Relaxed structures from a DFT study of Cr on Ga's site at the threading mixed (a+c) dislocation in GaN (P63mc)

They can include metastable forms and reference structures, such as a clean host or a free molecule. Learned potentials proposed many of the starting structures, and made any amorphous part.

The defect in the dipole's cell (CrGa335N336, charge +2, net moment 1 μB), relaxed in r2SCAN:
672
Lattice="19.2073 -19.3712 2.4399 18.9034 19.3712 -3.2153 0 0 10.3674" pbc="T T T"
N 16.969 11.981 -1.85
N 21.712 9.218 -1.777
N 20.175 11.983 -1.753
N 23.339 12 -1.796
N 15.499 14.824 -1.785
N 18.736 14.763 -1.65
N 21.923 14.765 -1.635
Ga 28.034 7.473 -1.519
Ga 13.7 10.109 -1.52
Ga 15.303 7.264 -1.368
Ga 26.446 10.179 -1.38
N 20.622 17.536 -1.429
N 17.443 17.565 -1.44
Ga 16.905 10.101 -1.26
Ga 15.368 12.923 -1.286
Ga 24.908 7.438 -1.208
Ga 23.299 10.166 -1.183
Ga 24.938 12.925 -1.19
Ga 26.614 4.736 -1.137
Ga 18.55 7.342 -1.135
Ga 21.753 7.395 -1.086
Ga 20.118 10.132 -1.144
Ga 18.587 12.892 -1.117
Ga 21.779 12.91 -1.088
Ga 17.174 15.689 -0.985
Ga 20.331 4.614 -0.912
Ga 23.497 4.667 -0.942
Ga 20.367 15.671 -0.933
Ga 28.604 2.1 -0.796
Ga 25.427 1.967 -0.698
Ga 19.082 18.448 -0.709
Ga 35.325 0.965 -0.63
Ga 32.165 1.259 -0.623
Ga 19.14 1.821 -0.622
Ga 22.292 1.876 -0.633
N 32.598 4.826 -0.403
Ga 21.058 -0.924 -0.294
Ga 24.205 -0.871 -0.328
Ga 27.253 -0.669 -0.348
N 7.075 4.637 -0.272
Ga 12.851 0.534 -0.125
Ga 34.168 3.785 -0.122
N 10.352 4.567 -0.102
Ga 26.25 -3.611 0.048
Ga 9.88 0.839 0.033
Ga 6.727 0.911 0.041
N 8.86 7.388 -0.047
Ga 3.561 0.919 0.052
N 10.526 10.189 0.129
N 31.443 -4.507 0.225
N 29.526 4.846 0.245
N 12.12 7.308 0.238
Ga 16.799 -3.798 0.314
Ga 5.438 3.692 0.268
Ga 8.65 3.658 0.339
Ga 28.024 -6.43 0.398
N 13.723 4.393 0.415
N 27.966 7.497 0.421
N 13.73 10.151 0.45
Ga 29.643 -3.969 0.51
Ga 7.206 6.46 0.466
Ga 11.927 3.563 0.565
N 15.332 7.266 0.604
N 26.399 10.198 0.564
N 12.206 -4.763 0.719
Ga 31.195 4.249 0.657
Ga 10.426 6.398 0.656
N 24.886 7.428 0.738
N 16.919 10.112 0.704
N 15.378 12.952 0.679
Ga 15.402 -6.58 0.828
Ga 31.343 -6.429 0.806
N 26.586 4.705 0.805
N 18.567 7.325 0.828
N 20.114 10.135 0.813
N 23.274 10.174 0.767
N 18.573 12.914 0.842
N 24.89 12.955 0.758
N 10.644 -7.425 0.874
N 17.131 4.495 0.931
Ga 29.591 6.66 0.872
N 21.757 7.378 0.867
Ga 12.086 9.178 0.894
N 21.748 12.932 0.865
N 33.47 -1.667 0.996
N 20.364 4.579 1.048
N 23.521 4.628 1.009
Ga 13.676 6.27 1.032
N 17.131 15.719 0.974
N 20.321 15.705 1.023
N 30.36 -0.979 1.137
Ga 28.011 9.303 1.051
Ga 13.718 12.013 1.115
N 7.55 -7.376 1.227
Ga 13.849 -4.054 1.179
N 28.719 2.034 1.161
Ga 15.289 9.149 1.208
N 19.027 18.489 1.244
Ga 12.278 -6.573 1.326
N 9.225 -4.658 1.259
Ga 33.175 -3.555 1.298
N 35.337 1.016 1.327
N 32.176 1.314 1.328
N 19.176 1.776 1.337
N 22.345 1.836 1.324
N 25.522 1.883 1.261
Ga 26.493 6.555 1.306
Ga 24.875 9.263 1.335
N 16.016 1.63 1.353
Ga 28.179 3.867 1.389
Ga 16.957 6.387 1.412
Ga 18.517 9.191 1.412
Ga 16.948 11.965 1.368
Ga 23.34 12 1.438
Ga 15.469 14.778 1.43
Ga 10.692 -9.223 1.489
N 6.158 -4.6 1.491
Ga 23.366 6.489 1.515
Ga 21.717 9.229 1.455
Ga 20.163 11.975 1.474
N 11.201 -1.98 1.56
N 24.26 -0.918 1.626
N 27.41 -0.85 1.581
Ga 15.603 3.501 1.588
Ga 20.19 6.449 1.55
Ga 18.711 14.739 1.573
Ga 21.905 14.749 1.595
N 8.054 -1.844 1.681
N 14.767 -1.369 1.702
N 17.912 -1.06 1.722
N 21.095 -0.965 1.662
Ga 35.14 -0.869 1.746
Ga 18.81 3.648 1.745
Ga 25.129 3.748 1.678
Ga 9.163 -6.493 1.771
Ga 10.83 -3.817 1.843
N 4.889 -1.828 1.758
Ga 32.088 -0.572 1.838
N 12.835 0.568 1.804
Ga 21.994 3.702 1.766
N 34.123 3.844 1.811
Ga 17.422 17.527 1.788
Ga 20.597 17.512 1.799
N 19.888 -3.749 2.021
N 23.053 -3.707 1.951
N 26.276 -3.671 2.006
N 3.585 0.944 2.007
N 6.751 0.942 1.995
N 9.895 0.884 1.985
Ga 23.978 0.961 2.041
Ga 27.197 1.067 1.983
N 23.062 -14.726 2.127
Ga 7.766 -3.702 2.129
Ga 17.673 0.826 2.104
Ga 20.811 0.911 2.077
Ga 30.483 1.943 2.122
Ga 33.847 1.991 2.123
N 19.891 -14.723 2.191
N 21.633 -6.484 2.195
N 24.829 -6.455 2.19
Ga 14.656 0.573 2.249
N 5.463 3.72 2.226
N 21.628 -11.98 2.273
N 24.825 -11.972 2.262
N 23.273 -9.222 2.27
N 26.488 -9.207 2.339
N 16.78 -3.882 2.251
Ga 4.631 -3.687 2.253
Ga 29.003 -1.778 2.323
N 8.681 3.698 2.301
N 16.775 -14.661 2.381
N 18.474 -11.968 2.428
N 20.097 -9.245 2.36
N 18.482 -6.535 2.371
N 28.06 -6.427 2.358
N 29.561 -3.679 2.352
Ga 19.56 -1.884 2.439
Ga 22.721 -1.835 2.385
Ga 25.878 -1.783 2.37
Ga 12.879 -1.402 2.405
Ga 9.704 -1.002 2.384
N 7.229 6.486 2.425
Ga 19.599 -18.454 2.525
Ga 16.395 -2.036 2.53
Ga 3.344 -0.923 2.49
Ga 6.517 -0.929 2.451
N 11.96 3.594 2.524
N 31.044 3.817 2.468
N 16.944 -9.248 2.613
N 10.461 6.425 2.622
Ga 21.47 -15.686 2.726
N 15.348 -11.917 2.738
Ga 21.5 -4.62 2.694
Ga 24.675 -4.58 2.681
Ga 11.563 1.694 2.718
Ga 2.04 1.846 2.735
Ga 5.208 1.85 2.714
Ga 8.382 1.815 2.729
Ga 18.334 -15.678 2.836
N 15.345 -6.555 2.766
N 31.358 -6.344 2.765
N 29.541 6.566 2.809
Ga 20.062 -12.919 2.941
Ga 23.219 -12.911 2.859
Ga 21.697 -10.153 2.942
Ga 24.87 -10.135 2.925
Ga 23.24 -7.37 2.855
Ga 26.433 -7.35 2.93
Ga 18.395 -4.68 2.857
Ga 27.892 -4.557 2.875
Ga 7.095 4.609 2.95
Ga 32.694 4.689 2.87
N 12.116 9.187 2.865
N 13.791 -9.23 3.002
Ga 20.093 -7.408 2.952
N 13.731 -3.776 2.998
N 13.734 6.288 3.01
N 27.967 9.262 2.991
Ga 18.555 -10.159 3.115
Ga 28.081 -10.132 3.06
Ga 10.357 4.522 3.111
N 13.721 12.049 3.085
Ga 16.942 -12.881 3.171
N 12.206 -11.879 3.192
Ga 16.974 -7.431 3.231
Ga 29.681 -7.31 3.19
N 33.115 -3.554 3.237
N 26.446 6.501 3.249
Ga 8.848 7.368 3.17
N 15.312 9.159 3.178
N 12.216 -6.52 3.265
Ga 15.322 -4.715 3.324
N 28.097 3.76 3.333
N 24.85 9.242 3.281
Ga 10.488 10.173 3.342
N 16.957 11.987 3.334
Ga 15.422 -10.122 3.439
N 10.635 -9.195 3.43
Ga 31.385 -4.482 3.425
N 16.981 6.372 3.377
Ga 12.079 7.28 3.448
N 18.527 9.19 3.373
N 21.71 9.218 3.407
N 20.171 11.985 3.431
N 23.336 12.001 3.388
N 15.471 14.832 3.399
N 15.539 3.514 3.526
Ga 29.663 4.803 3.52
N 20.18 6.426 3.506
N 23.336 6.456 3.465
N 18.725 14.766 3.535
N 21.919 14.765 3.549
Ga 13.851 -12.751 3.583
N 25.066 3.696 3.621
Ga 13.756 4.404 3.649
Ga 13.843 -7.431 3.663
N 9.102 -6.455 3.714
N 35.084 -0.827 3.697
N 18.769 3.617 3.703
N 21.946 3.658 3.719
Ga 28.029 7.478 3.669
Ga 13.683 10.136 3.656
N 17.436 17.566 3.747
N 10.735 -3.735 3.778
N 32.05 -0.58 3.756
Ga 15.297 7.272 3.814
Ga 26.445 10.18 3.805
N 20.619 17.536 3.755
Ga 12.267 -10.081 3.859
N 27.081 1.007 3.923
N 30.302 1.406 3.944
Ga 16.898 10.106 3.922
Ga 15.348 12.931 3.891
Ga 12.352 -4.718 3.965
N 20.754 0.86 4.03
N 23.906 0.903 3.994
Ga 26.607 4.738 4.05
Ga 18.547 7.344 4.048
Ga 24.905 7.439 3.977
Ga 20.116 10.133 4.039
Ga 23.297 10.167 4.001
Ga 24.937 12.925 3.994
Ga 10.709 -7.4 4.119
N 7.697 -3.654 4.075
N 17.624 0.785 4.053
N 33.83 2.081 4.07
Ga 17.082 4.546 4.144
Ga 21.752 7.394 4.097
Ga 18.579 12.894 4.066
Ga 21.776 12.91 4.096
N 4.574 -3.648 4.204
N 28.935 -1.722 4.25
Ga 33.44 -1.746 4.201
N 14.618 0.545 4.182
Ga 23.498 4.662 4.24
Ga 17.158 15.691 4.194
N 22.665 -1.889 4.338
N 25.815 -1.842 4.316
N 12.825 -1.329 4.34
N 9.643 -0.95 4.343
Ga 20.33 4.614 4.271
Ga 20.362 15.672 4.25
N 19.508 -1.94 4.394
N 3.286 -0.881 4.444
N 6.456 -0.882 4.406
Ga 28.577 2.112 4.393
N 19.617 -18.424 4.481
Ga 7.573 -7.371 4.469
Ga 9.253 -4.682 4.504
N 16.392 -2.115 4.481
Ga 22.294 1.873 4.549
Ga 25.439 1.938 4.477
Ga 19.077 18.449 4.473
N 21.45 -4.662 4.646
N 24.649 -4.614 4.64
Ga 30.287 -0.482 4.595
Ga 35.338 0.966 4.554
Ga 32.22 1.236 4.582
Ga 15.988 1.706 4.575
Ga 19.139 1.822 4.56
N 21.485 -15.662 4.679
Ga 6.151 -4.614 4.727
N 11.499 1.78 4.676
N 1.987 1.887 4.688
N 5.161 1.891 4.669
N 8.341 1.865 4.685
N 18.33 -15.648 4.785
N 23.228 -12.892 4.813
N 23.226 -7.384 4.81
N 18.319 -4.741 4.802
N 27.903 -4.557 4.815
Ga 11.147 -2.069 4.794
Ga 27.315 -0.766 4.787
N 32.557 4.773 4.796
N 20.05 -12.904 4.891
N 21.684 -10.15 4.893
N 24.881 -10.123 4.883
N 20.05 -7.429 4.9
N 26.451 -7.345 4.893
Ga 8.023 -1.879 4.908
Ga 14.736 -1.287 4.939
Ga 17.883 -0.998 4.944
Ga 21.053 -0.924 4.889
Ga 24.204 -0.877 4.859
N 7.075 4.64 4.912
N 28.108 -10.118 5.025
Ga 4.862 -1.851 4.987
N 16.9 -12.87 5.113
N 18.516 -10.164 5.06
Ga 12.85 0.534 5.059
Ga 34.167 3.781 5.068
N 10.352 4.569 5.082
N 8.861 7.395 5.138
Ga 18.089 -17.51 5.243
N 16.903 -7.469 5.174
N 29.711 -7.297 5.16
Ga 23.008 -3.675 5.179
Ga 26.2 -3.621 5.231
Ga 9.879 0.84 5.217
Ga 3.563 0.919 5.236
Ga 6.727 0.912 5.225
N 15.205 -4.808 5.262
Ga 19.864 -3.71 5.255
N 10.527 10.207 5.314
Ga 19.948 -14.757 5.426
Ga 23.101 -14.753 5.357
N 15.356 -10.16 5.38
Ga 21.625 -6.461 5.427
Ga 24.8 -6.43 5.415
N 31.305 -4.413 5.366
N 12.119 7.313 5.421
N 13.754 -12.852 5.523
Ga 21.658 -11.991 5.506
Ga 24.835 -11.982 5.489
Ga 23.275 -9.216 5.5
Ga 16.796 -3.798 5.498
Ga 29.48 -3.589 5.454
Ga 5.439 3.694 5.452
Ga 8.65 3.659 5.522
N 29.552 4.819 5.451
Ga 16.852 -14.713 5.619
Ga 20.119 -9.239 5.597
Ga 26.472 -9.202 5.564
N 13.768 -7.472 5.602
Ga 18.498 -6.509 5.613
Ga 28.017 -6.395 5.591
N 13.721 4.395 5.597
Ga 7.207 6.464 5.649
N 27.975 7.487 5.607
N 13.729 10.154 5.627
Ga 18.523 -11.988 5.667
Ga 11.926 3.564 5.749
N 26.402 10.195 5.748
N 12.204 -10.125 5.797
Ga 10.426 6.401 5.839
N 15.331 7.267 5.786
Ga 16.986 -9.263 5.856
N 12.206 -4.762 5.903
Ga 31.181 4.097 5.899
N 24.887 7.429 5.922
N 16.919 10.113 5.887
N 15.383 12.956 5.861
N 24.892 12.954 5.942
Ga 15.401 -11.967 5.987
Ga 15.401 -6.58 6.012
Ga 31.282 -6.321 5.952
N 26.589 4.707 5.991
N 18.565 7.326 6.011
N 20.113 10.136 5.996
N 23.275 10.174 5.951
N 18.574 12.916 6.026
N 21.748 12.933 6.049
N 10.644 -7.425 6.058
N 17.129 4.496 6.114
Ga 29.603 6.638 6.058
N 21.755 7.38 6.05
Ga 12.085 9.184 6.075
Ga 13.846 -9.257 6.247
N 33.451 -1.673 6.169
N 20.36 4.581 6.231
N 23.513 4.636 6.19
Ga 13.675 6.271 6.215
Ga 28.015 9.296 6.235
N 17.141 15.725 6.155
N 20.324 15.706 6.206
N 28.642 2.035 6.334
Ga 13.732 12.003 6.287
Ga 12.273 -11.911 6.435
N 7.548 -7.375 6.411
N 9.224 -4.658 6.443
Ga 13.848 -4.053 6.364
Ga 33.111 -3.557 6.436
N 25.478 1.905 6.433
Ga 15.29 9.147 6.39
N 19.022 18.491 6.427
Ga 12.278 -6.572 6.51
N 30.297 -0.462 6.502
N 35.349 1.02 6.514
N 32.252 1.328 6.515
N 16.014 1.63 6.537
N 19.17 1.777 6.519
N 22.329 1.84 6.506
Ga 26.495 6.555 6.489
Ga 24.876 9.263 6.518
Ga 28.181 3.863 6.585
Ga 16.957 6.387 6.595
Ga 18.517 9.191 6.595
Ga 21.716 9.231 6.638
Ga 16.952 11.964 6.551
Ga 23.341 12 6.621
Ga 15.497 14.777 6.613
Ga 10.691 -9.222 6.674
N 6.156 -4.6 6.675
N 11.2 -1.98 6.744
N 27.304 -0.779 6.722
Ga 20.189 6.45 6.733
Ga 23.364 6.494 6.698
Ga 20.164 11.976 6.657
N 21.083 -0.964 6.846
N 24.234 -0.911 6.815
Ga 15.603 3.501 6.772
Ga 18.718 14.741 6.756
Ga 21.906 14.75 6.778
N 4.888 -1.828 6.942
N 8.053 -1.844 6.864
N 14.764 -1.371 6.885
N 17.907 -1.061 6.906
Ga 35.128 -0.865 6.921
Ga 18.808 3.648 6.929
Ga 21.989 3.705 6.95
Ga 25.119 3.761 6.855
Ga 9.162 -6.493 6.955
Ga 10.829 -3.818 7.027
Ga 32.09 -0.595 7.017
N 12.834 0.567 6.988
N 34.138 3.86 7.001
Ga 17.417 17.532 6.969
Ga 20.595 17.513 6.982
N 23.04 -3.707 7.136
Ga 27.12 1.092 7.15
N 18.034 -17.463 7.195
N 19.882 -3.751 7.206
N 26.236 -3.648 7.192
N 3.586 0.944 7.191
N 6.751 0.942 7.179
N 9.895 0.884 7.168
Ga 23.956 0.967 7.223
Ga 30.363 1.5 7.176
N 23.063 -14.724 7.311
Ga 7.764 -3.702 7.313
Ga 28.985 -1.541 7.308
Ga 17.67 0.826 7.288
Ga 20.802 0.912 7.261
Ga 33.859 2.009 7.315
N 19.891 -14.722 7.375
N 24.827 -11.966 7.447
N 21.631 -6.486 7.379
N 24.826 -6.447 7.374
N 16.777 -3.884 7.436
Ga 4.629 -3.687 7.436
N 29.423 -3.413 7.365
Ga 14.655 0.572 7.433
N 5.464 3.72 7.409
N 21.628 -11.979 7.457
N 20.095 -9.247 7.544
N 23.274 -9.22 7.455
N 26.494 -9.187 7.526
Ga 25.862 -1.767 7.544
N 8.681 3.698 7.485
N 16.77 -14.662 7.562
N 18.47 -11.97 7.612
N 18.479 -6.539 7.555
N 28.073 -6.364 7.557
Ga 19.554 -1.885 7.623
Ga 22.708 -1.836 7.566
Ga 12.878 -1.401 7.588
Ga 9.703 -1.002 7.568
Ga 6.516 -0.929 7.634
N 7.23 6.486 7.609
Ga 19.604 -18.455 7.709
Ga 16.392 -2.037 7.715
Ga 3.342 -0.923 7.674
N 11.96 3.593 7.708
N 31.058 3.741 7.717
N 16.938 -9.256 7.798
N 10.462 6.423 7.805
Ga 21.471 -15.685 7.909
N 15.331 -11.936 7.926
N 15.344 -6.558 7.95
N 31.361 -6.313 7.937
Ga 21.495 -4.621 7.877
Ga 24.67 -4.573 7.865
Ga 11.563 1.694 7.902
Ga 2.042 1.846 7.918
Ga 5.208 1.85 7.898
Ga 8.382 1.815 7.912
Ga 18.333 -15.677 8.019
Ga 23.221 -12.908 8.042
Ga 23.241 -7.368 8.037
Ga 18.392 -4.683 8.041
Ga 27.945 -4.445 7.995
Ga 32.675 4.693 8.035
N 29.544 6.558 7.993
N 12.123 9.18 8.048
Ga 20.061 -12.918 8.125
Ga 21.698 -10.152 8.126
Ga 24.875 -10.125 8.107
Ga 20.092 -7.409 8.136
Ga 26.447 -7.318 8.102
Ga 7.096 4.609 8.133
Ga 28.084 -10.121 8.241
N 13.788 -9.234 8.186
N 13.731 -3.778 8.183
N 13.736 6.284 8.193
N 27.969 9.259 8.174
Ga 18.553 -10.161 8.299
Ga 10.357 4.52 8.294
N 13.764 12.007 8.259
Ga 16.938 -12.884 8.355
N 12.203 -11.885 8.372
Ga 16.971 -7.437 8.415
Ga 29.683 -7.284 8.363
N 12.216 -6.522 8.449
N 33.151 -3.541 8.41
N 26.449 6.499 8.432
Ga 8.848 7.365 8.354
N 15.323 9.145 8.361
Ga 15.32 -4.719 8.509
N 28.101 3.747 8.526
N 24.851 9.241 8.465
Ga 10.493 10.157 8.526
Ga 15.414 -10.136 8.623
N 10.637 -9.198 8.614
N 16.985 6.367 8.56
N 23.336 6.459 8.648
Ga 12.081 7.274 8.631
N 18.531 9.187 8.556
Ga 31.523 -4.526 8.667
N 15.541 3.512 8.71
Ga 29.684 4.774 8.671
N 20.182 6.425 8.69
Ga 13.828 -12.791 8.765
Ga 13.842 -7.435 8.847
N 25.062 3.71 8.802
Ga 13.757 4.401 8.833
N 9.103 -6.456 8.898
N 35.066 -0.824 8.876
N 18.77 3.616 8.887
N 21.947 3.66 8.904
Ga 12.267 -10.09 9.043
N 10.735 -3.736 8.962
N 32.005 -0.624 8.98
Ga 12.351 -4.72 9.149
N 27.056 1.058 9.117
N 30.285 1.279 9.14
N 28.919 -1.268 9.211
N 17.625 0.784 9.237
N 20.756 0.861 9.215
N 23.908 0.911 9.181
Ga 10.709 -7.403 9.302
N 7.698 -3.655 9.258
N 33.805 2.074 9.269
Ga 17.085 4.544 9.328
N 4.576 -3.648 9.387
Ga 33.446 -1.757 9.408
N 14.618 0.544 9.366
N 22.674 -1.889 9.522
N 25.849 -1.826 9.51
N 12.826 -1.33 9.524
N 9.643 -0.951 9.527
N 19.512 -1.939 9.578
N 3.285 -0.881 9.627
N 6.456 -0.882 9.59
N 19.621 -18.424 9.665
Ga 7.574 -7.373 9.652
Ga 9.253 -4.683 9.687
N 16.395 -2.115 9.665
N 21.463 -4.659 9.831
N 24.686 -4.601 9.83
Cr 30.291 -0.588 9.82
Ga 15.989 1.705 9.76
N 21.487 -15.661 9.863
Ga 6.152 -4.615 9.91
N 11.5 1.779 9.86
N 1.983 1.886 9.872
N 5.159 1.89 9.853
N 8.341 1.864 9.869
N 18.335 -15.646 9.969
N 23.23 -12.89 9.996
N 23.234 -7.378 9.993
N 18.325 -4.739 9.986
N 28.015 -4.506 9.998
Ga 11.148 -2.069 9.977
N 20.053 -12.902 10.074
N 21.688 -10.147 10.077
N 24.884 -10.12 10.065
N 20.054 -7.427 10.083
N 26.459 -7.337 10.068
Ga 8.023 -1.879 10.091
Ga 14.737 -1.287 10.123
Ga 17.886 -0.998 10.128
N 18.52 -10.16 10.244
N 28.11 -10.119 10.208
Ga 4.861 -1.851 10.171
N 16.907 -12.863 10.297
N 29.734 -7.305 10.341
Ga 18.094 -17.509 10.425
N 16.906 -7.467 10.357
N 15.208 -4.808 10.446
Ga 19.871 -3.71 10.438
Ga 23.025 -3.673 10.362
Ga 23.102 -14.752 10.54
Ga 19.951 -14.755 10.609
N 15.359 -10.156 10.563
Ga 21.629 -6.459 10.611
Ga 24.807 -6.424 10.6
N 13.758 -12.842 10.703
Ga 21.66 -11.989 10.69
Ga 24.836 -11.981 10.671
Ga 23.278 -9.213 10.684
Ga 26.474 -9.205 10.746
Ga 16.86 -14.704 10.805
Ga 20.122 -9.236 10.781
N 13.769 -7.471 10.786
Ga 18.501 -6.507 10.795
Ga 18.527 -11.984 10.851
N 12.205 -10.126 10.982
Ga 16.988 -9.261 11.038
Ga 15.402 -11.964 11.164
Ga 13.847 -9.257 11.43
Ga 12.274 -11.914 11.616
N 18.024 -17.463 12.38
